Relaxed structures from a DFT study of CCHCHCHCO adsorbed on Ni(111)

They can include metastable forms and reference structures, such as a clean host or a free molecule. Learned potentials proposed many of the starting structures, and made any amorphous part.

A slab (C5H3Ni64O, net moment 37.4 μB), relaxed in rev-vdW-DF2 with the first 32 atoms held:
73
Lattice="9.8909 0 0 -4.9455 8.5658 0 0 0 22.5" pbc="T T F"
Ni 0 0 6
Ni 2.473 0 6
Ni 4.946 0 6
Ni 7.418 0 6
Ni -1.236 2.141 6
Ni 1.236 2.141 6
Ni 3.709 2.141 6
Ni 6.182 2.141 6
Ni -2.473 4.283 6
Ni 0 4.283 6
Ni 2.473 4.283 6
Ni 4.946 4.283 6
Ni -3.709 6.424 6
Ni -1.236 6.424 6
Ni 1.236 6.424 6
Ni 3.709 6.424 6
Ni 0 1.428 8.019
Ni 2.473 1.428 8.019
Ni 4.946 1.428 8.019
Ni 7.418 1.428 8.019
Ni -1.236 3.569 8.019
Ni 1.236 3.569 8.019
Ni 3.709 3.569 8.019
Ni 6.182 3.569 8.019
Ni -2.473 5.71 8.019
Ni 0 5.71 8.019
Ni 2.473 5.71 8.019
Ni 4.946 5.71 8.019
Ni -3.709 7.852 8.019
Ni -1.236 7.852 8.019
Ni 1.236 7.852 8.019
Ni 3.709 7.852 8.019
Ni 1.246 0.713 10.019
Ni 3.723 0.701 10.042
Ni 6.177 0.694 10.04
Ni 8.665 0.716 10.018
Ni 4.947 2.848 10.022
Ni 7.422 2.844 10.026
Ni 2.48 2.857 10.024
Ni 1.231 5.003 10.043
Ni 6.189 4.992 10.022
Ni -2.462 7.127 10.027
Ni 0.005 7.134 10.012
Ni 2.489 7.136 10.027
Ni 0.01 2.876 10.057
Ni -1.214 4.978 10.05
Ni 3.698 4.996 10.052
Ni 4.935 7.124 10.055
Ni 0.02 0.01 12.019
Ni 2.459 0.008 12.012
Ni 7.467 0.053 12.007
Ni 1.246 2.11 12.017
Ni 3.715 2.135 12.017
Ni 6.181 2.131 12.03
Ni 8.656 2.134 12.025
Ni 4.962 4.246 12.008
Ni 7.391 4.239 12.014
Ni -1.289 6.372 12.038
Ni 6.187 6.412 12.009
Ni 2.437 4.262 12.069
Ni 3.79 6.435 12.146
Ni 1.32 6.493 12.076
Ni 4.943 0.02 12.16
Ni -0.02 4.232 12.252
C -0.016 7.11 13.23
C 2.187 5.588 13.523
C 1.281 4.548 14.014
O 3.258 6.029 14.05
C -0.68 6.173 14.049
C -0.116 4.838 14.214
H 1.704 3.724 14.601
H -1.53 6.446 14.684
H -0.673 4.14 14.845

A slab (C5H3Ni64O, net moment 37.7 μB), relaxed in rev-vdW-DF2 with the first 32 atoms held:
73
Lattice="9.8909 0 0 -4.9455 8.5658 0 0 0 22.5" pbc="T T F"
Ni 0 0 6
Ni 2.473 0 6
Ni 4.946 0 6
Ni 7.418 0 6
Ni -1.236 2.141 6
Ni 1.236 2.141 6
Ni 3.709 2.141 6
Ni 6.182 2.141 6
Ni -2.473 4.283 6
Ni 0 4.283 6
Ni 2.473 4.283 6
Ni 4.946 4.283 6
Ni -3.709 6.424 6
Ni -1.236 6.424 6
Ni 1.236 6.424 6
Ni 3.709 6.424 6
Ni 0 1.428 8.019
Ni 2.473 1.428 8.019
Ni 4.946 1.428 8.019
Ni 7.418 1.428 8.019
Ni -1.236 3.569 8.019
Ni 1.236 3.569 8.019
Ni 3.709 3.569 8.019
Ni 6.182 3.569 8.019
Ni -2.473 5.71 8.019
Ni 0 5.71 8.019
Ni 2.473 5.71 8.019
Ni 4.946 5.71 8.019
Ni -3.709 7.852 8.019
Ni -1.236 7.852 8.019
Ni 1.236 7.852 8.019
Ni 3.709 7.852 8.019
Ni 1.242 0.71 10.022
Ni 3.726 0.715 10.036
Ni 6.202 0.719 10.038
Ni 8.645 0.698 10.041
Ni -0.004 2.837 10.033
Ni 2.488 2.841 10.047
Ni 4.943 2.856 10.022
Ni 7.424 2.85 10.024
Ni -1.236 4.981 10.043
Ni 1.244 4.991 10.02
Ni 3.711 4.999 10.02
Ni -2.459 7.136 10.024
Ni 0.015 7.136 10.022
Ni 4.953 7.128 10.025
Ni 6.205 4.979 10.057
Ni 2.478 7.163 10.067
Ni 1.25 2.129 12.019
Ni 0.039 4.269 12.007
Ni 2.478 4.269 12.025
Ni 4.916 4.337 12.014
Ni -3.697 6.437 12.024
Ni -1.22 6.416 12.006
Ni 1.258 6.372 12.015
Ni 3.728 6.409 12.03
Ni -4.911 8.543 12.015
Ni 0.026 8.481 12.041
Ni -2.484 8.552 12.018
Ni 8.663 2.1 12.058
Ni 6.163 2.242 12.074
Ni -2.436 4.343 12.144
Ni 3.694 2.143 12.158
Ni 2.52 8.507 12.246
C 4.966 1.393 13.235
C 7.392 2.515 13.517
C 5.441 0.343 14.045
C 7.833 1.211 14.016
O 7.559 3.666 14.037
C 6.88 0.15 14.208
H 8.758 1.162 14.602
H -0.168 8.317 14.685
H 2.254 7.879 14.836

A slab (C5H3Ni64O, net moment 37.7 μB), relaxed in rev-vdW-DF2 with the first 32 atoms held:
73
Lattice="9.8909 0 0 -4.9455 8.5658 0 0 0 22.5" pbc="T T F"
Ni 0 0 6
Ni 2.473 0 6
Ni 4.946 0 6
Ni 7.418 0 6
Ni -1.236 2.141 6
Ni 1.236 2.141 6
Ni 3.709 2.141 6
Ni 6.182 2.141 6
Ni -2.473 4.283 6
Ni 0 4.283 6
Ni 2.473 4.283 6
Ni 4.946 4.283 6
Ni -3.709 6.424 6
Ni -1.236 6.424 6
Ni 1.236 6.424 6
Ni 3.709 6.424 6
Ni 0 1.428 8.019
Ni 2.473 1.428 8.019
Ni 4.946 1.428 8.019
Ni 7.418 1.428 8.019
Ni -1.236 3.569 8.019
Ni 1.236 3.569 8.019
Ni 3.709 3.569 8.019
Ni 6.182 3.569 8.019
Ni -2.473 5.71 8.019
Ni 0 5.71 8.019
Ni 2.473 5.71 8.019
Ni 4.946 5.71 8.019
Ni -3.709 7.852 8.019
Ni -1.236 7.852 8.019
Ni 1.236 7.852 8.019
Ni 3.709 7.852 8.019
Ni 1.25 0.714 10.025
Ni 6.189 0.713 10.025
Ni 8.665 0.731 10.04
Ni 7.424 2.837 10.038
Ni 2.473 2.853 10.02
Ni 4.944 2.858 10.023
Ni -1.227 4.986 10.022
Ni 1.245 4.994 10.02
Ni 3.729 4.992 10.046
Ni 6.189 4.982 10.036
Ni -2.464 7.128 10.024
Ni 0.014 7.147 10.043
Ni 4.952 7.137 10.022
Ni 2.486 7.152 10.032
Ni 3.736 0.704 10.058
Ni -0.018 2.84 10.067
Ni 1.26 2.135 12.03
Ni 3.648 2.141 12.014
Ni -2.387 4.305 12.041
Ni 0.056 4.293 12.015
Ni 2.487 4.287 12.025
Ni -3.703 6.444 12.017
Ni -1.22 6.416 12.006
Ni 1.268 6.399 12.007
Ni 3.726 6.421 12.019
Ni -4.908 8.55 12.016
Ni -2.477 8.551 12.024
Ni 7.46 0.016 12.055
Ni 6.086 2.111 12.077
Ni -0.033 8.507 12.147
Ni -1.161 2.133 12.247
Ni 4.935 4.298 12.157
C 6.22 3.574 13.235
C 6.478 0.915 13.519
O 5.569 0.189 14.038
C 7.824 1.195 14.018
C 7.365 3.697 14.046
C 8.259 2.554 14.207
H 8.333 0.423 14.607
H -2.349 4.572 14.682
H -0.745 2.702 14.831

A slab (C5H3Ni64O, net moment 37.7 μB), relaxed in rev-vdW-DF2 with the first 32 atoms held:
73
Lattice="9.8909 0 0 -4.9455 8.5658 0 0 0 22.5" pbc="T T F"
Ni 0 0 6
Ni 2.473 0 6
Ni 4.946 0 6
Ni 7.418 0 6
Ni -1.236 2.141 6
Ni 1.236 2.141 6
Ni 3.709 2.141 6
Ni 6.182 2.141 6
Ni -2.473 4.283 6
Ni 0 4.283 6
Ni 2.473 4.283 6
Ni 4.946 4.283 6
Ni -3.709 6.424 6
Ni -1.236 6.424 6
Ni 1.236 6.424 6
Ni 3.709 6.424 6
Ni 0 1.428 8.019
Ni 2.473 1.428 8.019
Ni 4.946 1.428 8.019
Ni 7.418 1.428 8.019
Ni -1.236 3.569 8.019
Ni 1.236 3.569 8.019
Ni 3.709 3.569 8.019
Ni 6.182 3.569 8.019
Ni -2.473 5.71 8.019
Ni 0 5.71 8.019
Ni 2.473 5.71 8.019
Ni 4.946 5.71 8.019
Ni -3.709 7.852 8.019
Ni -1.236 7.852 8.019
Ni 1.236 7.852 8.019
Ni 3.709 7.852 8.019
Ni 1.243 0.701 10.015
Ni 3.714 0.701 10.025
Ni 6.181 0.703 10.027
Ni 8.654 0.718 10.024
Ni 0.002 2.86 10.04
Ni 2.475 2.851 10.019
Ni 4.953 2.853 10.018
Ni 7.423 2.864 10.04
Ni 1.232 4.996 10.031
Ni 3.713 4.999 10.013
Ni 6.198 5.001 10.05
Ni -0.014 7.124 10.046
Ni 2.473 7.135 10.015
Ni 4.963 7.128 10.033
Ni -1.23 4.989 10.078
Ni -2.449 7.114 10.066
Ni 2.483 0.024 12.006
Ni 4.941 0.023 12.033
Ni 7.426 0.007 12.019
Ni 9.881 0.016 12.005
Ni 1.271 2.099 12.008
Ni 3.719 2.133 12.023
Ni 6.17 2.122 12.015
Ni 8.653 2.105 12.029
Ni 2.516 4.263 12.001
Ni 4.913 4.256 11.995
Ni 3.695 6.429 12.001
Ni 0.064 4.181 12.127
Ni 7.381 4.233 12.13
Ni 1.29 6.486 12.06
Ni 6.121 6.466 12.082
Ni -1.244 6.407 12.298
C 0.19 5.752 13.273
C -2.451 5.673 13.629
O -3.444 6.391 14.004
C 0.278 4.636 14.137
C -2.207 4.35 14.175
C -0.889 3.861 14.387
H 1.219 4.354 14.619
H 6.87 3.886 14.743
H -0.775 2.914 14.923

A slab (C5H3Ni64O, net moment 37.4 μB), relaxed in rev-vdW-DF2 with the first 32 atoms held:
73
Lattice="9.8909 0 0 -4.9455 8.5658 0 0 0 22.5" pbc="T T F"
Ni 0 0 6
Ni 2.473 0 6
Ni 4.946 0 6
Ni 7.418 0 6
Ni -1.236 2.141 6
Ni 1.236 2.141 6
Ni 3.709 2.141 6
Ni 6.182 2.141 6
Ni -2.473 4.283 6
Ni 0 4.283 6
Ni 2.473 4.283 6
Ni 4.946 4.283 6
Ni -3.709 6.424 6
Ni -1.236 6.424 6
Ni 1.236 6.424 6
Ni 3.709 6.424 6
Ni 0 1.428 8.019
Ni 2.473 1.428 8.019
Ni 4.946 1.428 8.019
Ni 7.418 1.428 8.019
Ni -1.236 3.569 8.019
Ni 1.236 3.569 8.019
Ni 3.709 3.569 8.019
Ni 6.182 3.569 8.019
Ni -2.473 5.71 8.019
Ni 0 5.71 8.019
Ni 2.473 5.71 8.019
Ni 4.946 5.71 8.019
Ni -3.709 7.852 8.019
Ni -1.236 7.852 8.019
Ni 1.236 7.852 8.019
Ni 3.709 7.852 8.019
Ni 1.23 0.71 10.042
Ni 3.721 0.715 10.023
Ni 6.202 0.716 10.038
Ni 8.66 0.71 10.024
Ni -0.011 2.849 10.034
Ni 7.406 2.842 10.042
Ni 2.478 2.855 10.02
Ni -1.231 4.992 10.023
Ni 1.239 5.006 10.044
Ni 3.719 4.987 10.02
Ni 6.183 4.995 10.024
Ni -2.461 7.139 10.024
Ni 0.016 7.142 10.034
Ni 2.482 7.124 10.021
Ni 4.975 2.834 10.067
Ni 4.951 7.156 10.055
Ni 2.483 0.003 12.004
Ni 4.896 0.049 12.045
Ni 1.252 2.166 12.005
Ni 3.682 2.168 12.014
Ni -2.465 4.306 12.015
Ni 0.005 4.286 12.02
Ni 2.475 4.28 12.026
Ni 4.95 4.289 12.028
Ni -3.682 6.411 12.021
Ni -1.245 6.406 12.018
Ni 3.754 6.359 12.014
Ni 8.633 2.151 12.06
Ni -4.863 8.55 12.147
Ni 2.561 8.484 12.072
Ni 1.242 6.391 12.151
Ni 6.164 2.195 12.25
C 1.232 7.857 13.23
C 8.351 0.845 13.519
C 5.501 0.216 14.049
O 9.43 0.415 14.04
C 7.434 1.87 14.018
C 6.04 1.563 14.208
H 7.847 2.698 14.606
H -0.282 8.492 14.694
H 5.468 2.255 14.833
